Relaxed structures: Fm-3m PbF2(110) on P3121 BeF2(10-11)

4 cells of PbF2(110) on 3 of BeF2(10-11), with [1-1-2] along [2-1-1-3]; the film is strained by −4.1% and −4.9% in the plane and +5.0% along its normal. The learned potential PET-MAD placed the film on the substrate, for up to three pairs of terminations. DFT then relaxed up to 6 Å on each side of the interface, with the rest of the substrate held and the rest of the film rigid, and the same atoms of each slab alone.

The interface (54 Be, 180 F and 36 Pb atoms), relaxed in r2SCAN+rVV10:
270
Lattice="2.3064 6.473 0 -11.532 6.473 0 0 0 50.4" pbc="T T F"
F -10.318 8.039 6.555
F -5.706 8.039 6.555
F -1.093 8.039 6.555
F -5.177 3.282 7.322
F -0.564 3.282 7.322
F -7.483 9.755 7.322
Be 0.357 2.03 7.605
F -7.184 4.867 7.603
F -2.571 4.867 7.603
Be -6.562 8.503 7.605
Be -1.949 8.503 7.605
F -9.49 11.34 7.603
Be -8.097 6.015 7.876
Be -3.484 6.015 7.876
Be 1.129 6.015 7.876
F -0.716 0.902 8.107
Be -5.792 4.388 8.131
Be -1.179 4.388 8.131
F -9.521 5.681 8.05
F -4.908 5.681 8.05
F -0.296 5.681 8.05
F -7.635 7.375 8.107
F -3.023 7.375 8.107
Be -8.098 10.861 8.131
F -3.517 2.358 8.979
F -10.436 8.831 8.979
F -5.823 8.831 8.979
F -5.893 4.051 9.639
F -1.28 4.051 9.639
F -8.199 10.524 9.639
Be -3.542 1.998 10.461
F -7.612 5.654 10.489
F -2.999 5.654 10.489
F 1.613 5.654 10.489
Be -10.461 8.471 10.461
Be -5.848 8.471 10.461
F -9.568 7.222 10.737
F -4.956 7.222 10.737
F -0.343 7.222 10.737
Be -6.741 4.405 10.874
Be -2.128 4.405 10.874
Be -9.048 10.878 10.874
F -0.344 1.658 10.978
F -7.263 8.131 10.978
F -2.65 8.131 10.978
F -3.043 3.231 11.259
Be -8.152 6.911 11.254
Be -3.539 6.911 11.254
Be 1.074 6.911 11.254
F -9.963 9.704 11.259
F -5.35 9.704 11.259
F -5.837 4.709 12.084
F -1.224 4.709 12.084
F -8.143 11.182 12.084
F -8.143 6.597 12.768
F -3.531 6.597 12.768
F 1.082 6.597 12.768
Be -5.864 4.422 13.607
Be -1.252 4.422 13.607
Be -8.171 10.895 13.607
F -9.928 8.104 13.661
F -5.315 8.104 13.661
F -0.702 8.104 13.661
F -4.993 3.175 13.907
F -0.38 3.175 13.907
F -7.299 9.648 13.907
Be -9.029 6.886 13.998
Be -4.416 6.886 13.998
Be 0.197 6.886 13.998
F -7.299 4.124 14.088
F -2.687 4.124 14.088
F -9.606 10.597 14.088
F -9.928 5.668 14.334
F -5.315 5.668 14.334
F -0.702 5.668 14.334
Be -3.558 2.876 14.387
Be -10.477 9.349 14.387
Be -5.864 9.349 14.387
F -1.224 0.702 15.227
F -8.143 7.175 15.227
F -3.531 7.175 15.227
F -3.531 2.589 15.911
F -10.45 9.062 15.911
F -5.837 9.062 15.911
F -5.315 4.096 16.804
F -0.702 4.096 16.804
Be -8.171 6.888 16.751
Be -3.558 6.888 16.751
Be 1.055 6.888 16.751
F -7.621 10.569 16.804
F -7.299 5.64 17.05
F -2.687 5.64 17.05
F 1.926 5.64 17.05
Be -4.416 2.878 17.141
Be 0.197 2.878 17.141
Be -6.723 9.351 17.141
F -9.606 6.589 17.232
F -4.993 6.589 17.232
F -0.38 6.589 17.232
F -0.702 1.66 17.477
Be -5.864 5.342 17.531
Be -1.252 5.342 17.531
F -7.621 8.133 17.477
F -3.008 8.133 17.477
Be -8.171 11.815 17.531
F -3.531 3.167 18.37
F 1.082 3.167 18.37
F -5.837 9.64 18.37
F -5.837 5.054 19.054
F -1.224 5.054 19.054
F -8.143 11.528 19.054
Be -3.555 2.917 19.905
F -2.936 6.584 19.886
F 1.506 6.576 19.914
Be -5.846 9.255 19.854
Be -10.473 9.355 19.905
F -7.654 6.491 20.04
F -4.937 8.063 20.121
F -9.576 8.121 20.227
Be -9.097 11.866 20.245
F -2.711 1.678 20.256
Be -6.656 5.364 20.301
Be -2.077 5.353 20.304
F -2.709 9.104 20.343
F -0.373 2.57 20.363
F -7.256 8.993 20.353
F -3.027 4.169 20.619
Be -3.482 7.795 20.637
F -9.916 10.608 20.616
Be -1.273 1.352 20.732
Be -8.175 7.79 20.761
F -5.309 10.528 20.789
F -5.683 5.594 21.432
F -1.207 5.616 21.535
F -8.239 12.279 21.452
F -3.43 7.474 22.134
F -1.208 1.089 22.235
F -8.047 7.556 22.263
Be -5.718 10.297 22.542
F -5.382 8.852 22.748
F -7.177 10.541 22.801
Be -8.119 11.806 22.917
Be -5.651 5.247 22.959
Be -1.128 5.292 23.069
F -4.782 4.026 23.208
F -7.143 4.836 23.244
F -0.24 4.043 23.265
Be -4.353 7.785 23.344
F -9.839 8.925 23.309
F -2.801 2.507 23.639
F -2.54 5.01 23.637
Be -8.855 7.764 23.62
F -9.425 11.403 23.577
Be -1.875 1.231 23.669
F -9.706 6.414 23.727
F -5.182 6.497 23.68
F -0.545 6.495 23.806
Be 1.133 3.741 23.968
Be -3.493 3.815 24.082
F -3.686 8.303 24.549
F -0.877 1.287 24.776
F -8.053 7.928 24.849
F 0.946 3.643 25.457
F -3.738 3.945 25.562
Pb -6.012 9.283 26.104
Pb -3.382 6.55 26.441
F -5.756 6.862 26.35
F -8.102 10.389 26.41
Pb -1.103 3.203 26.522
F -1.021 5.592 26.612
Pb -10.107 6.234 26.552
F -8.04 5.1 26.901
F -4.043 8.632 27.306
F 0.237 1.646 27.529
F -6.711 8.989 28.278
F -4.287 5.607 28.405
Pb -6.719 6.369 28.5
Pb -9.204 9.516 28.496
F -8.972 11.925 28.457
F -2.172 2.481 28.633
Pb -4.596 3.111 28.63
F 0.068 4.027 28.568
Pb 0.157 6.416 28.558
F -9.061 6.996 28.577
F -2.125 7.142 28.594
F -6.577 4.164 29.173
F -0.938 5.637 30.629
F -8.079 10.303 30.622
Pb -1.05 3.118 30.747
Pb -10.297 6.329 30.747
F -3.274 8.732 30.711
F -10.247 8.796 30.723
F -1.126 0.688 30.789
F -3.452 3.84 30.765
Pb -3.354 6.313 30.754
F -5.671 7.056 30.785
Pb -5.696 9.591 30.756
F -8.042 5.561 30.895
F -2.177 2.327 32.936
Pb -4.529 3.094 32.937
F -6.88 3.865 32.936
F 0.039 3.865 32.936
F -4.483 5.563 32.936
Pb -6.835 6.331 32.937
Pb 0.084 6.331 32.937
F -9.186 7.102 32.936
F -2.267 7.102 32.936
F -6.789 8.8 32.936
Pb -9.141 9.567 32.937
F -9.096 12.036 32.936
F -1.114 0.629 35.123
Pb -1.069 3.094 35.124
F -3.42 3.865 35.123
F -7.943 5.563 35.124
F -1.023 5.563 35.124
Pb -10.295 6.331 35.124
Pb -3.375 6.331 35.124
F -5.726 7.102 35.123
F -10.249 8.8 35.124
F -3.33 8.8 35.124
Pb -5.682 9.567 35.124
F -8.033 10.338 35.123
F -2.177 2.327 37.311
Pb -4.529 3.094 37.311
F -6.88 3.865 37.31
F 0.039 3.865 37.31
F -4.483 5.563 37.311
Pb -6.835 6.331 37.311
Pb 0.084 6.331 37.311
F -9.186 7.102 37.31
F -2.267 7.102 37.31
F -6.789 8.8 37.311
Pb -9.141 9.567 37.311
F -9.096 12.036 37.311
F -1.103 0.639 39.468
Pb -1.071 3.099 39.478
F -3.409 3.876 39.468
F -7.953 5.561 39.467
F -1.033 5.561 39.467
Pb -10.296 6.335 39.478
Pb -3.377 6.335 39.478
F -5.716 7.112 39.468
F -10.259 8.797 39.467
F -3.34 8.797 39.467
Pb -5.683 9.572 39.478
F -8.022 10.349 39.468
F -2.131 2.353 41.808
Pb -4.527 3.09 41.779
F 0.002 3.835 41.808
F -4.438 5.589 41.808
Pb -6.834 6.327 41.779
Pb 0.085 6.327 41.779
F -9.224 7.072 41.808
F -2.304 7.072 41.808
F -6.744 8.826 41.808
Pb -9.14 9.563 41.779
F -4.611 10.308 41.808
F -9.05 12.062 41.808
F -1.064 0.662 43.734
F -3.37 3.898 43.734
F -7.988 5.528 43.733
F -1.069 5.528 43.733
F -5.677 7.135 43.734
F -10.294 8.765 43.733
F -3.375 8.765 43.733
F -7.983 10.371 43.734
Pb -1.067 3.09 43.82
Pb -10.293 6.327 43.82
Pb -3.374 6.327 43.82
Pb -5.68 9.563 43.82

The strained slab of Fm-3m PbF2(110) alone (72 F and 36 Pb atoms), relaxed in r2SCAN+rVV10:
108
Lattice="2.3064 6.473 0 -11.532 6.473 0 0 0 30.72" pbc="T T F"
Pb -1.074 3.086 6.692
Pb -10.303 6.326 6.681
Pb -3.384 6.329 6.684
Pb -5.695 9.556 6.686
F -1.073 0.653 6.777
F -3.38 3.896 6.784
F -8.006 5.512 6.782
F -1.082 5.519 6.791
F -5.694 7.124 6.773
F -10.304 8.76 6.784
F -3.389 8.761 6.777
F -7.991 10.368 6.789
F -2.146 2.351 8.683
Pb -4.543 3.086 8.72
F -0.013 3.83 8.683
F -4.453 5.58 8.673
Pb -6.849 6.323 8.717
Pb 0.082 6.327 8.722
F -9.244 7.06 8.68
F -2.314 7.065 8.675
F -6.76 8.82 8.68
Pb -9.153 9.562 8.723
F -4.633 10.302 8.677
F -9.053 12.061 8.68
Pb -1.081 3.083 11.016
F -3.419 3.865 11.025
F -7.967 5.546 11.024
F -1.048 5.547 11.027
Pb -10.303 6.325 11.017
Pb -3.388 6.325 11.012
F -5.727 7.099 11.027
F 1.197 7.094 11.032
F -10.273 8.787 11.03
F -3.353 8.784 11.027
Pb -5.697 9.559 11.016
F -8.039 10.339 11.032
F -2.19 2.317 13.172
Pb -4.542 3.084 13.173
F 0.026 3.856 13.172
F -4.497 5.553 13.172
Pb -6.849 6.321 13.173
Pb 0.071 6.321 13.173
F -9.2 7.092 13.172
F -2.28 7.092 13.172
F -6.803 8.79 13.172
Pb -9.155 9.557 13.173
F -4.587 10.329 13.172
F -9.109 12.026 13.172
Pb -1.083 3.084 15.36
F -3.434 3.856 15.359
F -7.956 5.553 15.36
F -1.037 5.553 15.36
Pb -10.308 6.321 15.36
Pb -3.389 6.321 15.36
F -5.74 7.092 15.359
F 1.179 7.092 15.359
F -10.263 8.79 15.36
F -3.343 8.79 15.36
Pb -5.695 9.557 15.36
F -8.046 10.329 15.359
F -2.19 2.317 17.547
Pb -4.542 3.084 17.547
F 0.026 3.856 17.546
F -4.497 5.553 17.547
Pb -6.849 6.321 17.547
Pb 0.071 6.321 17.547
F -9.2 7.092 17.546
F -2.28 7.092 17.546
F -6.803 8.79 17.547
Pb -9.155 9.557 17.547
F -4.587 10.329 17.546
F -9.109 12.026 17.547
F -1.117 0.629 19.704
Pb -1.084 3.089 19.714
F -3.423 3.866 19.704
F -7.966 5.551 19.703
F -1.047 5.551 19.703
Pb -10.31 6.325 19.714
Pb -3.391 6.325 19.714
F -5.729 7.102 19.704
F -10.273 8.787 19.703
F -3.353 8.787 19.703
Pb -5.697 9.562 19.714
F -8.036 10.339 19.704
F -2.145 2.343 22.044
Pb -4.541 3.08 22.015
F -0.012 3.825 22.044
F -4.451 5.579 22.044
Pb -6.847 6.317 22.015
Pb 0.072 6.317 22.015
F -9.237 7.062 22.044
F -2.318 7.062 22.044
F -6.758 8.816 22.044
Pb -9.154 9.553 22.015
F -4.624 10.298 22.044
F -9.064 12.052 22.044
F -1.077 0.652 23.97
F -3.384 3.888 23.97
F -8.002 5.518 23.969
F -1.082 5.518 23.969
F -5.69 7.125 23.97
F -10.308 8.755 23.969
F -3.389 8.755 23.969
F -7.997 10.361 23.97
Pb -1.081 3.08 24.056
Pb -10.306 6.317 24.056
Pb -3.387 6.317 24.056
Pb -5.694 9.553 24.056
